Monoclinic CaMnTe2O8 from first principles

CaMnTe2O8 was derived from BaCoS2O8 (C2/m; itself a constructed crystal) by replacing Ba by Ca, then replacing Co by Mn, then replacing S by Te.

The geometry is from HSE06 (our DFT code, 420 eV cutoff) under symmetry constraints. Values from r2SCAN (our DFT code) follow a separate relaxation.

Computing times, on virtual CPUs of a shared AMD EPYC server
Method | k-points | One run
HSE06 (our DFT code) | 5×5×3 | 53 s on 4 CPUs
r2SCAN (our DFT code) | 5×5×3 | 1.7 min on 1 CPU
r2SCAN+rVV10 (our DFT code) | 5×5×3 | 41 s on 1 CPU
r2SCAN+SOC (VASP) | 5×5×3 | not given
SCAN+rVV10 (VASP) | 5×5×3 | not given
r2SCAN0 (our DFT code) | 4×4×3 | 2.2 min on 2 CPUs
PBEsol+DMFT (w2dynamics) | 8×8×6 | not given
One run is the wall time to compute the 12-atom cell from scratch, at fixed geometry with those k-points, plus any analysis of its bands, orbitals and charges, which differs between methods. Semilocal runs correct the energies, forces and stresses of r2SCAN0 (our DFT code) for a coarse k-mesh, and a single run's time leaves them out. DMFT's k-points and times are for primitive cells, which can have fewer atoms, and one run covers its bands and all the iterations of its loop.

The cell's proportions changed by 27% as it relaxed. Spin-orbit coupling is left out of the properties listed below, though the crystal holds Te. The formation energy's elemental references include antiferromagnetic fcc Mn. Bulk CaMnTe2O8 was computed with parallel spins. At its relaxed geometry under PBEsol, the lower of two antiparallel starts ends within 15 meV per magnetic atom, so the true order is left open.

Method | Band gap (eV) | Formation energy (eV/atom) | Spin moment per atom (μB) | Volume per atom (Å³)
HSE06 | 1.24 | −1.307 | 0.25 | 14.13
r2SCAN | 0.64 | −1.518 | 0.25 | 14.06

r2SCAN0 typically makes a semiconductor's gap 0.7 eV too wide. The hybrid r2SCAN0 in our DFT code disagrees on the band gap, giving 2.23 eV. OptB88-vdW in the program VASP disagrees on the band gap, giving 0.12 eV. The machine-learned potential CHGNet 0.3.0 has no result, as it relaxes the crystal to another structure. Dynamical mean-field theory (PBEsol+DMFT in w2dynamics; U = 6.8 eV and J = 0.76 eV on Mn d; a static U of 8 eV on O p and 2 eV on Te p) describes the paramagnet at 600 K. Such results depend on U and J, and a gap is typically 0.6 eV off. The paramagnet is an insulator, whose states are 17% Mn d just below the gap and 29% just above. It has a gap of about 1.1 eV and unscreened d moments of up to 3.0 μB.

At 0 K, HSE06 finds no imaginary vibration at the zone centre.

The crystal is monoclinic (C2/m). Its primitive cell in extended XYZ format, in Å:
12
Lattice="4.0706 -3.0673 0.3062 4.0706 3.0673 0.3062 -0.0163 0 6.788" pbc="T T T"
O 1.853 0 3.528
O 6.272 0 3.873
O 2.326 0 6.406
O 5.799 0 0.994
O 4.223 -1.777 2.315
O 3.902 1.777 5.085
O 3.902 -1.777 5.085
O 4.223 1.777 2.315
Te 3.181 0 4.822
Te 4.944 0 2.578
Mn -0.008 0 3.394
Ca 0 0 0